Relaxed structures: MoV4SSe9

One point defect at a time was put into MoV4SSe9: V vacancy (site 4 of 4); Se vacancy (site 3 of 9). The perfect cell has 45 atoms. Its lattice was held, and the atoms relaxed.

MoV4SSe9 (R3m), spin-polarized, relaxed in rVV10:
{"group": "R3m", "cell": {"a": 3.359, "c": 95.144}, "sites": [["Mo", "3a", 0, 0, 0.202], ["S", "3a", 0, 0, 0.5512], ["Se", "3a", 0, 0, 0.1171], ["Se", "3a", 0, 0, 0.1509], ["Se", "3a", 0, 0, 0.3165], ["Se", "3a", 0, 0, 0.3503], ["Se", "3a", 0, 0, 0.5174], ["Se", "3a", 0, 0, 0.7168], ["Se", "3a", 0, 0, 0.7506], ["Se", "3a", 0, 0, 0.9163], ["Se", "3a", 0, 0, 0.9501], ["V", "3a", 0, 0, 0.0001], ["V", "3a", 0, 0, 0.4004], ["V", "3a", 0, 0, 0.5999], ["V", "3a", 0, 0, 0.8007]]}

A neutral V vacancy (site 4 of 4) in MoV4SSe9 (R3m), 45-atom cell, spin-polarized, relaxed in rVV10:
44
Lattice="-5.0391 2.9093 0 5.0391 2.9093 0 -1.6797 -0.9698 -31.7147" pbc="T T T"
V -3.36 1.937 -31.625
V -0.004 1.937 -31.625
V 3.357 1.94 -31.625
Se -1.682 0.969 -30.022
Se 1.678 0.969 -30.023
Se -0.002 3.878 -30.023
Se -5.007 2.891 -26.896
Se -1.68 2.946 -26.896
Se 1.645 2.89 -26.898
V 1.682 0.971 -25.287
V 0.002 3.88 -25.287
Se -5.032 2.91 -23.761
Se -1.676 2.915 -23.761
Se 1.682 2.91 -23.764
Se -3.36 1.942 -20.658
Se 0.005 1.942 -20.658
Se -1.678 4.847 -20.658
V 0.002 0.002 -19.05
V -1.678 2.91 -19.05
V 1.682 2.911 -19.05
Se -3.358 1.941 -17.439
Se 0.002 1.941 -17.439
Se 3.361 1.941 -17.439
Se -1.68 0.97 -14.232
Se 1.68 0.97 -14.232
Se 0 3.879 -14.232
Mo -3.359 1.94 -12.528
Mo 0 1.94 -12.528
Mo 3.36 1.94 -12.528
S -1.68 0.97 -11.017
S 1.68 0.97 -11.017
S 0 3.879 -11.017
Se -0.002 -0.001 -7.947
Se -1.681 2.908 -7.947
Se 1.678 2.908 -7.947
V -1.681 0.969 -6.332
V 1.678 0.969 -6.332
V -0.002 3.878 -6.332
Se -0.002 -0.001 -4.723
Se -1.681 2.908 -4.723
Se 1.678 2.908 -4.723
Se -3.362 1.938 -1.528
Se -0.002 1.938 -1.527
Se 3.357 1.938 -1.528

A neutral Se vacancy (site 3 of 9) in MoV4SSe9 (R3m), 45-atom cell, spin-polarized, relaxed in rVV10:
44
Lattice="-5.0391 2.9093 0 5.0391 2.9093 0 -1.6797 -0.9698 -31.7147" pbc="T T T"
Se -1.68 0.979 -30.176
Se -3.352 3.874 -30.176
Se -0.008 3.874 -30.176
Se 0.002 0.001 -27.116
Se 1.682 2.91 -27.116
V -1.678 0.478 -25.365
V -4.611 1.217 -25.366
V 1.255 1.217 -25.365
Se -1.678 2.911 -25.393
Se 0.002 0.001 -23.617
Se 1.682 2.911 -23.617
Se -3.351 1.944 -20.572
Se -0.007 1.944 -20.572
Se -1.679 4.84 -20.572
V 0 0 -18.967
V 1.68 2.91 -18.967
V -1.679 2.91 -18.947
Se -3.362 1.938 -17.355
Se 0.004 1.938 -17.355
Se 3.36 1.944 -17.355
Se -1.68 0.97 -14.222
Se 1.679 0.969 -14.222
Se -0.001 3.879 -14.222
Mo -3.36 1.939 -12.52
Mo -0.001 1.939 -12.52
Mo 3.359 1.939 -12.52
S -1.68 0.969 -11.012
S 1.679 0.969 -11.012
S -0.001 3.879 -11.012
Se -0.001 -0.001 -8.015
Se -1.681 2.909 -8.015
Se 1.679 2.909 -8.015
V -1.681 0.969 -6.405
V 1.679 0.969 -6.405
V -0.001 3.878 -6.405
Se -0.001 -0.001 -4.8
Se -1.681 2.909 -4.8
Se 1.678 2.909 -4.8
Se -3.361 1.939 -1.678
Se 0 1.941 -1.678
Se -1.679 4.848 -1.678
V 0 0.003 -0.072
V -1.682 2.908 -0.072
V 1.682 2.908 -0.072
